Relaxed structures: P-4m2 AlInAs2(100) [zincblende (110)] on R-3m NaHF2(01-12)

2 cells of AlInAs2(100) on 3 of NaHF2(01-12), with [001] along [20-2-1]; the film is strained by +3.4% and −0.9% in the plane and −0.8% along its normal. The learned potential PET-MAD placed the film on the substrate, for up to three pairs of terminations. DFT then relaxed up to 6 Å on each side of the interface, with the rest of the substrate held and the rest of the film rigid, and the same atoms of each slab alone.

The interface (12 Al, 24 As, 42 F, 21 H, 12 In and 21 Na atoms), relaxed in r2SCAN+rVV10:
132
Lattice="3.3591 4.9676 0 -6.7182 4.9676 0 0 0 56" pbc="T T F"
F -1.681 1.583 7.079
F -5.04 6.551 7.079
F -1.681 6.551 7.079
H -5.04 5.526 7.436
H -1.681 5.526 7.436
H 1.678 5.526 7.436
Na -3.36 2.957 7.516
Na -0.001 2.957 7.516
Na -3.36 7.924 7.516
F -5.039 4.415 7.851
F -1.68 4.415 7.851
F 1.679 4.415 7.851
F -3.36 2.78 9.762
F -0.001 2.78 9.762
F -3.36 7.748 9.762
H -0.001 1.742 10.202
Na -5.041 4.23 10.157
Na -1.682 4.23 10.157
Na 1.677 4.23 10.157
H -3.36 6.709 10.202
H -0.001 6.709 10.202
F -0.001 0.694 10.632
F -3.361 5.662 10.632
F -0.002 5.662 10.632
F -5.039 3.954 12.441
F -1.68 3.954 12.441
F 1.679 3.954 12.441
Na 0 0.425 12.884
H -1.68 2.909 12.884
H 1.68 2.909 12.884
Na -3.359 5.392 12.884
Na 0 5.392 12.884
H -1.68 7.876 12.884
F -1.68 1.863 13.328
F -5.039 6.83 13.328
F -1.68 6.83 13.328
F 0 0.122 15.119
F -3.359 5.09 15.119
F 0 5.09 15.119
Na -1.68 1.56 15.562
H -3.359 4.044 15.562
H 0 4.044 15.562
Na -5.039 6.528 15.562
Na -1.68 6.528 15.562
H -3.359 9.012 15.562
F -3.359 2.998 16.006
F 0 2.998 16.006
F -3.359 7.966 16.006
F -1.68 1.258 17.797
F -5.039 6.226 17.797
F -1.68 6.226 17.797
Na -3.359 2.696 18.241
Na 0 2.696 18.241
H -5.039 5.18 18.241
H -1.68 5.18 18.241
H 1.68 5.18 18.241
Na -3.359 7.664 18.241
F -5.039 4.134 18.684
F -1.68 4.134 18.684
F 1.68 4.134 18.684
F -0.004 2.367 20.51
F 0.027 7.362 20.454
F -3.364 7.454 20.454
H -3.288 6.399 20.841
H -0.011 6.376 20.923
Na -1.639 3.844 20.968
Na 1.63 3.865 20.953
Na -5.047 3.96 20.99
H -0.084 1.342 21.092
F -3.249 5.351 21.29
F -0.006 5.328 21.481
F -0.154 0.377 21.613
F -1.573 7.542 22.827
F 1.835 3.135 23.099
F -1.712 3.024 23.179
H -4.875 3.69 23.309
Na -3.325 6.298 23.421
F -4.864 4.74 23.507
Na 0.097 6.336 23.494
H 1.308 2.758 23.853
H -1.89 3.678 23.902
Na -0.142 0.127 24.351
F -2.276 4.688 24.773
F 0.818 2.095 24.966
As 0.687 5.171 26.056
As -2.764 7.658 26.054
Al -1.773 5.384 26.362
Al 1.521 2.848 26.465
In -1.923 1.528 28.2
In -5.276 3.98 28.177
As -2.655 4.075 28.246
As 0.681 1.553 28.337
Al 1.48 2.765 30.331
As 0.574 5.117 30.28
Al -1.897 5.236 30.308
As -2.768 7.599 30.282
In -1.912 1.526 32.357
As 0.703 1.593 32.356
In -5.271 4.009 32.357
As -2.656 4.077 32.356
Al 1.46 2.754 34.41
As 0.565 5.107 34.411
Al -1.899 5.237 34.41
As -2.794 7.591 34.411
In -1.912 1.526 36.465
As 0.703 1.593 36.464
In -5.271 4.009 36.465
As -2.656 4.077 36.464
Al 1.46 2.754 38.518
As 0.565 5.107 38.518
Al -1.899 5.237 38.518
As -2.794 7.591 38.518
In -1.912 1.526 40.572
As 0.703 1.593 40.572
In -5.271 4.009 40.572
As -2.656 4.077 40.572
Al 1.46 2.754 42.626
As 0.565 5.107 42.626
Al -1.899 5.237 42.626
As -2.794 7.591 42.626
In -1.919 1.545 44.655
As 0.708 1.627 44.692
In -5.278 4.029 44.655
As -2.651 4.111 44.692
As 0.571 5.105 46.742
As -2.788 7.589 46.742
Al 1.468 2.754 46.795
Al -1.891 5.238 46.795
In -1.673 1.895 48.297
In -5.032 4.379 48.297
As 0.818 1.763 48.948
As -2.542 4.247 48.948

The strained slab of P-4m2 AlInAs2(100) [zincblende (110)] alone (12 Al, 24 As and 12 In atoms), relaxed in r2SCAN+rVV10:
48
Lattice="3.3591 4.9676 0 -6.7182 4.9676 0 0 0 38.4" pbc="T T F"
As 0.645 5.224 7.67
As -2.714 7.708 7.669
Al 1.695 3.107 8.425
Al -1.665 5.591 8.426
In -1.934 1.52 9.877
In -5.293 4.005 9.877
As 0.681 1.59 10.045
As -2.678 4.074 10.046
As 0.578 5.148 12.024
As -2.78 7.633 12.023
Al 1.46 2.783 12.085
Al -1.9 5.266 12.085
In -1.922 1.545 14.113
As 0.694 1.613 14.112
In -5.281 4.029 14.113
As -2.665 4.096 14.112
Al 1.451 2.773 16.166
As 0.555 5.127 16.166
Al -1.908 5.256 16.166
As -2.804 7.61 16.166
In -1.922 1.545 18.22
As 0.694 1.613 18.22
In -5.281 4.029 18.22
As -2.665 4.096 18.22
Al 1.451 2.773 20.274
As 0.555 5.127 20.274
Al -1.908 5.256 20.274
As -2.804 7.61 20.274
In -1.922 1.545 22.328
As 0.694 1.613 22.328
In -5.281 4.029 22.328
As -2.665 4.096 22.328
Al 1.451 2.773 24.382
As 0.555 5.127 24.382
Al -1.908 5.256 24.382
As -2.804 7.61 24.382
In -1.928 1.564 26.411
As 0.698 1.646 26.447
In -5.288 4.048 26.411
As -2.661 4.13 26.447
As 0.561 5.125 28.497
As -2.798 7.608 28.497
Al 1.458 2.773 28.551
Al -1.901 5.257 28.551
In -1.682 1.915 30.053
In -5.041 4.398 30.053
As 0.808 1.782 30.704
As -2.551 4.266 30.704

The interface (12 Al, 24 As, 42 F, 21 H, 12 In and 21 Na atoms), relaxed in r2SCAN+rVV10:
132
Lattice="3.3591 4.9676 0 -6.7182 4.9676 0 0 0 56" pbc="T T F"
F -1.681 1.583 6.918
F -5.04 6.551 6.918
F -1.681 6.551 6.918
H -5.04 5.526 7.275
H -1.681 5.526 7.275
H 1.678 5.526 7.275
Na -3.36 2.957 7.355
Na -0.001 2.957 7.355
Na -3.36 7.924 7.355
F -5.039 4.415 7.69
F -1.68 4.415 7.69
F 1.679 4.415 7.69
F -3.36 2.78 9.6
F -0.001 2.78 9.6
F -3.36 7.748 9.6
H -0.001 1.742 10.04
Na -5.041 4.23 9.995
Na -1.682 4.23 9.995
Na 1.677 4.23 9.995
H -3.36 6.709 10.04
H -0.001 6.709 10.04
F -0.001 0.694 10.471
F -3.361 5.662 10.471
F -0.002 5.662 10.471
F -5.039 3.954 12.279
F -1.68 3.954 12.279
F 1.679 3.954 12.279
Na 0 0.425 12.723
H -1.68 2.909 12.723
H 1.68 2.909 12.723
Na -3.359 5.392 12.723
Na 0 5.392 12.723
H -1.68 7.876 12.723
F -1.68 1.863 13.166
F -5.039 6.83 13.166
F -1.68 6.83 13.166
F 0 0.122 14.958
F -3.359 5.09 14.958
F 0 5.09 14.958
Na -1.68 1.56 15.401
H -3.359 4.044 15.401
H 0 4.044 15.401
Na -5.039 6.528 15.401
Na -1.68 6.528 15.401
H -3.359 9.012 15.401
F -3.359 2.998 15.845
F 0 2.998 15.845
F -3.359 7.966 15.845
F -1.68 1.258 17.636
F -5.039 6.226 17.636
F -1.68 6.226 17.636
Na -3.359 2.696 18.079
Na 0 2.696 18.079
H -5.039 5.18 18.079
H -1.68 5.18 18.079
H 1.68 5.18 18.079
Na -3.359 7.664 18.079
F -5.039 4.134 18.523
F -1.68 4.134 18.523
F 1.68 4.134 18.523
F 0.019 2.436 20.326
F -0.018 7.376 20.34
F -3.358 7.388 20.355
H -0.019 1.398 20.801
Na -1.676 3.819 20.781
Na -5.052 3.895 20.838
Na 1.687 3.885 20.762
H -3.307 6.339 20.786
H -0.042 6.339 20.76
F -3.304 5.287 21.223
F -0.021 5.275 21.203
F -0.049 0.388 21.286
F -1.687 6.913 22.891
F 1.614 3.834 23.054
H -1.678 7.983 23.126
F -1.576 2.317 23.162
F -5.025 4.187 23.174
Na 0.086 5.682 23.417
Na -3.341 5.564 23.543
Na -0.047 0.513 23.615
H 1.616 2.99 23.656
H -1.577 3.162 23.757
F -1.587 4.307 24.354
F -5.071 6.884 24.355
As 1.477 5.015 26.145
As -1.867 7.46 26.1
In -1.091 5.017 26.548
In -4.424 7.542 26.517
Al -4.595 3.492 28.236
As -5.457 5.87 28.238
Al -1.208 1.043 28.261
As -2.118 3.383 28.276
In -1.23 4.8 30.332
As 1.393 4.862 30.334
In -4.591 7.268 30.32
As -1.972 7.353 30.338
Al -1.205 1.052 32.382
As -2.101 3.405 32.383
Al -4.564 3.535 32.382
As -5.46 5.889 32.383
In -1.218 4.791 34.436
As 1.397 4.859 34.436
In -4.577 7.275 34.436
As -1.962 7.343 34.436
Al -1.205 1.052 36.49
As -2.101 3.405 36.49
Al -4.564 3.535 36.49
As -5.46 5.889 36.49
In -1.218 4.791 38.544
As 1.397 4.859 38.544
In -4.577 7.275 38.544
As -1.962 7.343 38.544
Al -1.205 1.052 40.598
As -2.101 3.405 40.598
Al -4.564 3.535 40.598
As -5.46 5.889 40.598
In -1.218 4.791 42.652
As 1.397 4.859 42.652
In -4.577 7.275 42.652
As -1.962 7.343 42.652
Al -1.192 1.063 44.681
As -2.082 3.42 44.73
Al -4.552 3.546 44.681
As -5.441 5.904 44.73
As 1.385 4.839 46.711
As -1.974 7.323 46.711
In -1.233 4.766 46.872
In -4.592 7.25 46.872
Al -0.966 1.367 48.345
Al -4.325 3.851 48.345
As -2.013 3.489 49.071
As -5.372 5.973 49.071

The strained slab of P-4m2 AlInAs2(100) [zincblende (110)] alone (12 Al, 24 As and 12 In atoms), relaxed in r2SCAN+rVV10:
48
Lattice="3.3591 4.9676 0 -6.7182 4.9676 0 0 0 38.4" pbc="T T F"
As 1.496 5.023 7.69
As -1.863 7.507 7.691
In -0.996 5.155 8.335
In -4.355 7.639 8.335
Al -1.212 1.04 9.85
Al -4.571 3.523 9.85
As -2.1 3.4 9.896
As -5.459 5.884 9.895
In -1.228 4.803 11.979
As 1.397 4.88 11.956
In -4.587 7.287 11.979
As -1.962 7.364 11.956
Al -1.211 1.051 14.018
As -2.107 3.405 14.018
Al -4.57 3.535 14.018
As -5.466 5.889 14.018
In -1.224 4.791 16.072
As 1.391 4.858 16.072
In -4.584 7.274 16.072
As -1.968 7.342 16.072
Al -1.211 1.051 18.126
As -2.107 3.405 18.126
Al -4.57 3.535 18.126
As -5.466 5.889 18.126
In -1.224 4.791 20.18
As 1.391 4.858 20.18
In -4.584 7.274 20.18
As -1.968 7.342 20.18
Al -1.211 1.051 22.234
As -2.107 3.405 22.234
Al -4.57 3.535 22.234
As -5.466 5.889 22.234
In -1.224 4.791 24.288
As 1.391 4.858 24.288
In -4.584 7.274 24.288
As -1.968 7.342 24.288
Al -1.199 1.062 26.317
Al -4.558 3.546 26.317
As -2.088 3.42 26.366
As -5.447 5.904 26.366
As 1.379 4.839 28.346
As -1.981 7.322 28.346
In -1.239 4.766 28.508
In -4.599 7.25 28.508
Al -0.972 1.366 29.981
Al -4.331 3.85 29.981
As -2.019 3.489 30.707
As -5.378 5.973 30.707
